Relaxed surfaces of Ra3Se7Te2Pb6 (P-31m)

Miller indices refer to the conventional cell with roughly a = 7.9 Å, c = 11.1 Å. A slab's termination, or an adsorbate's site, needn't be the most stable one. Unless it was free, the lattice is the bulk crystal's, which may come from another functional.

A (2-1-12) slab (24 Pb, 12 Ra, 28 Se and 8 Te atoms), relaxed in r2SCAN+rVV10 with the first 36 atoms held:
72
Lattice="13.6617 0 0 0 13.6826 0 0 0 25.8259" pbc="T T F"
Pb 13.66 0 11.223
Se 2.099 2.299 11.208
Se 2.118 6.841 11.183
Se 2.099 11.384 11.208
Ra 4.526 0 11.302
Te 11.357 2.28 11.302
Ra 4.526 4.561 11.302
Pb 9.123 4.63 11.283
Pb 13.591 4.63 11.32
Se 11.357 6.841 11.302
Ra 4.526 9.122 11.302
Pb 9.123 9.053 11.283
Pb 13.591 9.053 11.32
Te 11.357 11.402 11.302
Pb 9.054 0 11.381
Se 6.953 2.299 11.395
Se 6.934 6.841 11.421
Se 6.953 11.384 11.395
Se 13.495 0 14.405
Se 13.477 4.543 14.431
Pb 11.376 6.841 14.445
Se 13.477 9.14 14.431
Se 9.073 0 14.524
Pb 6.839 2.212 14.506
Pb 11.307 2.212 14.543
Ra 2.242 2.28 14.524
Te 9.073 4.561 14.524
Ra 2.242 6.841 14.524
Te 9.073 9.122 14.524
Ra 2.242 11.402 14.524
Pb 6.839 11.471 14.506
Pb 11.307 11.471 14.543
Se 4.65 0 14.643
Se 4.669 4.543 14.617
Pb 6.77 6.841 14.603
Se 4.669 9.14 14.617
Se 4.411 0 8.084
Ra 6.863 2.28 8.061
Se 4.361 4.491 8.072
Te 13.596 4.562 8.136
Ra 6.805 6.841 8.081
Te 13.596 9.121 8.136
Se 4.361 9.192 8.072
Ra 6.863 11.403 8.061
Se 13.54 0 8.304
Pb 11.435 2.145 8.278
Pb 2.269 2.295 8.307
Se 9.174 4.584 8.328
Pb 2.198 6.841 8.285
Se 9.174 9.099 8.328
Pb 2.269 11.388 8.307
Pb 11.435 11.538 8.278
Se 9.191 0 8.399
Pb 11.273 6.841 8.419
Pb 9.157 0 17.407
Se 11.239 6.841 17.426
Pb 4.57 0 17.541
Se 11.256 2.258 17.497
Pb 4.499 4.547 17.519
Pb 8.995 4.697 17.548
Se 6.89 6.841 17.522
Pb 8.995 8.986 17.548
Pb 4.499 9.136 17.519
Se 11.256 11.425 17.497
Ra 13.625 0 17.745
Te 6.833 2.28 17.69
Se 2.357 6.841 17.742
Te 6.833 11.403 17.69
Se 2.407 2.35 17.754
Ra 13.566 4.561 17.765
Ra 13.566 9.121 17.765
Se 2.407 11.332 17.754

A (2-1-11) slab (36 Pb, 18 Ra, 42 Se and 12 Te atoms), relaxed in r2SCAN+rVV10 with the first 42 atoms held:
108
Lattice="13.6617 0 0 0.0419 23.6869 0 0 0 27.089" pbc="T T F"
Te 4.547 0.004 11.683
Se 6.831 3.952 11.683
Te 9.115 7.9 11.683
Te 11.399 11.847 11.683
Se 13.683 15.795 11.683
Te 2.305 19.743 11.683
Pb 3.859 3.116 12.274
Pb 6.073 6.945 12.274
Pb 10.71 14.96 12.274
Pb 12.925 18.788 12.274
Pb 8.357 10.972 12.387
Pb 1.547 22.816 12.387
Se 0.91 2.129 12.973
Se 3.176 6.066 13.003
Se 5.46 9.993 12.973
Se 7.762 13.973 12.973
Se 10.028 17.91 13.003
Se 12.312 21.836 12.973
Ra 11.378 1.321 13.544
Ra 13.662 5.269 13.544
Ra 2.284 9.217 13.544
Ra 4.568 13.165 13.544
Ra 6.852 17.113 13.544
Ra 9.136 21.06 13.544
Se 8.184 0.514 14.116
Se 10.486 4.493 14.116
Se 12.77 8.42 14.086
Se 1.374 12.357 14.116
Se 3.676 16.337 14.116
Se 5.96 20.263 14.086
Pb 7.588 3.514 14.702
Pb 0.778 15.357 14.702
Pb 9.872 7.541 14.815
Pb 12.087 11.37 14.815
Pb 3.062 19.385 14.815
Pb 5.277 23.213 14.815
Te 4.547 2.639 15.406
Te 6.831 6.586 15.406
Se 9.115 10.534 15.406
Te 11.399 14.482 15.406
Te 13.683 18.43 15.406
Se 2.305 22.378 15.406
Te 6.852 1.282 8.011
Te 0.099 13.257 8.017
Se 4.503 21.167 8.205
Pb 4.051 0.229 8.646
Pb 10.986 12.586 8.733
Pb 1.816 20.504 8.781
Pb 6.049 4.035 8.91
Pb 8.004 8.524 8.946
Pb 12.916 16.215 8.978
Se 10.162 15.325 9.238
Se 3.291 3.547 9.379
Se 5.411 7.557 9.405
Se 7.597 11.223 9.441
Se 12.237 19.205 9.443
Se 0.912 23.105 9.472
Ra 2.283 6.612 9.748
Ra 4.394 10.646 9.718
Ra 11.412 22.345 9.704
Ra 0.163 2.573 9.791
Ra 6.96 14.424 9.796
Ra 9.116 18.44 9.811
Se 10.633 1.866 10.394
Se 12.8 5.732 10.409
Se 1.348 9.684 10.432
Se 3.779 13.767 10.403
Se 5.949 17.497 10.382
Se 8.301 21.567 10.371
Pb 7.678 0.774 10.902
Pb 0.855 12.854 10.943
Pb 5.422 20.599 10.854
Pb 10.007 4.632 11.229
Pb 12.346 8.7 11.207
Pb 3.266 16.62 11.229
Pb 3.6 5.786 15.882
Pb 5.939 9.855 15.86
Pb 12.721 21.552 15.859
Pb 1.429 1.632 16.146
Pb 8.268 13.712 16.187
Pb 10.566 17.574 16.234
Se 12.167 0.719 16.686
Se 0.935 4.802 16.657
Se 3.146 8.754 16.68
Se 5.313 12.62 16.695
Se 7.686 16.606 16.718
Se 10.039 20.676 16.707
Ra 8.985 0.062 17.293
Ra 13.663 7.874 17.341
Ra 2.121 11.914 17.297
Ra 6.872 19.733 17.278
Ra 11.552 3.84 17.371
Ra 4.576 15.828 17.385
Se 8.349 3.263 17.648
Se 1.414 15.068 17.617
Se 3.75 18.968 17.646
Se 10.534 6.929 17.684
Se 12.655 10.939 17.709
Se 5.825 22.848 17.851
Pb 7.942 5.962 18.143
Pb 3.072 21.958 18.111
Pb 9.897 10.451 18.179
Pb 0.509 17.669 18.308
Pb 4.96 1.9 18.356
Pb 11.894 14.257 18.442
Se 11.485 17.006 18.884
Te 2.184 1.229 19.072
Te 9.094 13.204 19.078

A (5-1-42) slab (48 Pb, 24 Ra, 56 Se and 16 Te atoms), relaxed in r2SCAN+rVV10 with the first 72 atoms held:
144
Lattice="19.3354 0 0 9.6233 21.6043 0 0 0 26.1723" pbc="T T F"
Pb 9.652 14.377 10.844
Pb 9.584 0.018 10.931
Se 22.445 7.058 10.858
Ra 6.425 7.195 10.923
Te 16.093 7.195 10.923
Se 12.763 14.248 10.893
Ra 16.078 14.396 10.923
Te 25.746 14.396 10.923
Pb 22.505 14.459 10.871
Se 22.39 21.473 10.881
Pb 12.92 21.573 10.915
Se 16.063 21.598 10.923
Ra 25.731 21.598 10.923
Se 0.114 0.118 10.965
Pb 19.334 7.132 10.975
Pb 12.852 7.214 11.002
Se 9.741 7.343 10.953
Se 19.394 14.533 10.988
Se 6.311 4.188 12.323
Se 15.99 11.378 12.3
Se 25.643 18.568 12.335
Pb 22.532 18.697 12.286
Pb 16.05 18.778 12.313
Pb 3.129 4.337 12.373
Ra 9.653 4.313 12.365
Pb 16.177 4.288 12.357
Se 19.321 4.313 12.365
Se 12.994 4.438 12.407
Pb 6.397 11.533 12.444
Te 9.638 11.514 12.365
Pb 12.879 11.452 12.417
Ra 19.306 11.514 12.365
Se 22.621 11.662 12.395
Ra 9.623 18.716 12.365
Te 19.291 18.716 12.365
Se 12.939 18.852 12.43
Pb 6.454 1.412 13.728
Se 9.535 15.697 13.742
Se 9.565 1.283 13.777
Te 3.213 1.431 13.807
Ra 12.88 1.431 13.807
Pb 19.307 1.494 13.755
Se 19.192 8.507 13.765
Pb 9.722 8.608 13.799
Se 12.866 8.632 13.807
Ra 22.533 8.632 13.807
Pb 16.009 8.657 13.815
Se 6.539 8.757 13.849
Ra 12.851 15.834 13.807
Te 22.518 15.834 13.807
Se 16.166 15.982 13.837
Se 16.196 1.568 13.872
Pb 25.759 15.771 13.859
Pb 19.277 15.853 13.886
Se 3.11 5.602 15.219
Pb 19.334 5.732 15.17
Ra 6.425 5.751 15.249
Pb 12.852 5.813 15.197
Te 16.093 5.751 15.249
Se 12.737 12.827 15.208
Pb 22.603 12.927 15.241
Se 6.411 12.952 15.249
Ra 16.078 12.952 15.249
Se 22.416 20.017 15.184
Te 16.063 20.153 15.249
Ra 25.731 20.153 15.249
Se 9.741 5.887 15.314
Pb 9.554 12.977 15.257
Se 19.42 13.077 15.291
Pb 19.304 20.091 15.301
Pb 12.822 20.172 15.328
Se 9.711 20.302 15.279
Ra 9.669 5.895 8.04
Ra 9.659 20.325 8.033
Te 19.33 5.819 8.138
Se 16.079 12.823 8.127
Ra 19.326 13.09 8.052
Se 25.717 19.991 8.149
Te 19.329 20.226 8.117
Se 6.408 5.544 8.164
Se 22.657 13.12 8.245
Pb 3.16 5.643 8.347
Se 9.72 12.942 8.327
Se 12.954 20.306 8.29
Pb 15.907 5.635 8.369
Se 12.944 5.929 8.359
Pb 6.233 12.836 8.373
Pb 12.646 12.863 8.373
Pb 22.474 19.909 8.443
Pb 15.963 20.141 8.49
Se 9.532 2.942 9.432
Ra 12.825 2.898 9.407
Se 19.207 10.136 9.429
Ra 22.484 10.111 9.398
Ra 12.828 17.317 9.421
Se 9.499 17.357 9.395
Te 3.133 2.908 9.485
Te 12.809 10.114 9.477
Pb 9.626 10.38 9.549
Pb 16.225 10.393 9.497
Pb 25.883 17.562 9.549
Pb 6.549 3.124 9.57
Se 16.095 3.086 9.606
Se 22.411 17.383 9.643
Se 16.106 17.533 9.61
Pb 19.372 17.528 9.572
Pb 19.301 3.201 9.703
Se 6.402 10.335 9.684
Se 6.449 2.611 16.488
Pb 12.886 9.744 16.469
Se 19.398 17.166 16.529
Pb 3.225 2.565 16.623
Pb 6.302 9.822 16.602
Se 16.091 9.859 16.567
Pb 15.926 16.988 16.623
Pb 22.437 17.022 16.6
Se 25.704 17.016 16.562
Pb 15.961 2.552 16.676
Se 12.979 2.809 16.743
Te 19.377 2.831 16.695
Te 9.718 10.037 16.687
Se 22.654 10.003 16.74
Ra 9.702 2.835 16.775
Ra 19.361 10.047 16.766
Ra 9.646 17.233 16.752
Se 12.975 17.193 16.778
Pb 6.511 14.409 17.683
Pb 19.335 14.64 17.73
Se 3.131 0.003 17.845
Pb 0.205 0.082 17.799
Pb 6.618 0.109 17.8
Se 19.242 7.016 17.814
Pb 9.69 7.303 17.825
Pb 16.279 7.311 17.803
Se 9.52 14.244 17.882
Se 19.152 21.43 17.927
Se 16.107 0.123 18.045
Te 12.856 7.126 18.034
Se 6.443 7.401 18.008
Se 16.092 14.559 18.023
Ra 3.181 7.05 18.132
Ra 12.815 14.224 18.14
Te 22.48 14.323 18.055
Ra 22.484 21.459 18.12

A (10-12) slab (18 Pb, 9 Ra, 21 Se and 6 Te atoms), relaxed in r2SCAN+rVV10 with the first 18 atoms held:
54
Lattice="7.8997 0 0 0 17.648 0 0 0 27.7155" pbc="T T F"
Se 5.277 16.317 12.281
Ra 3.95 1.736 12.406
Pb 1.277 7.687 12.381
Se 0 10.56 12.406
Pb 6.623 13.432 12.43
Se 2.623 4.802 12.531
Se 1.327 14.577 13.698
Te 3.95 8.792 13.846
Pb 2.554 11.717 13.827
Ra 0 17.616 13.846
Pb 5.227 5.812 13.909
Se 6.604 3.02 13.983
Se 5.245 12.795 15.15
Pb 6.623 10.003 15.224
Pb 1.396 4.098 15.305
Te 0 7.024 15.286
Ra 3.95 15.848 15.286
Se 2.623 1.238 15.435
Se 1.409 4.037 8.05
Ra 0.146 7.147 8.065
Pb 2.592 1.408 8.319
Se 6.581 10.005 8.305
Pb 5.218 13.076 8.336
Se 4.012 15.71 8.306
Se 5.071 2.218 9.394
Te 7.839 14.051 9.475
Ra 3.923 5.332 9.592
Pb 6.233 16.855 9.584
Se 2.587 8.319 9.698
Pb 0.978 10.973 9.718
Se 1.358 0.525 10.789
Pb 5.281 9.367 10.827
Pb 2.634 15.297 10.818
Ra 7.831 3.501 10.911
Se 6.641 6.586 10.958
Te 3.938 12.329 10.995
Se 3.93 5.238 16.618
Se 1.286 10.984 16.724
Pb 5.292 2.376 16.83
Pb 2.693 8.185 16.828
Ra 0.067 14.102 16.782
Se 6.536 17.106 16.883
Se 5.359 9.302 17.938
Pb 1.662 0.716 18.139
Pb 6.826 6.596 18.107
Ra 3.987 12.264 18.112
Te 0.105 3.541 18.221
Se 2.825 15.366 18.299
Pb 2.713 4.73 19.174
Se 1.274 7.572 19.378
Pb 5.305 16.215 19.354
Te 4.014 1.889 19.615
Ra 7.77 10.46 19.617
Se 6.517 13.535 19.629
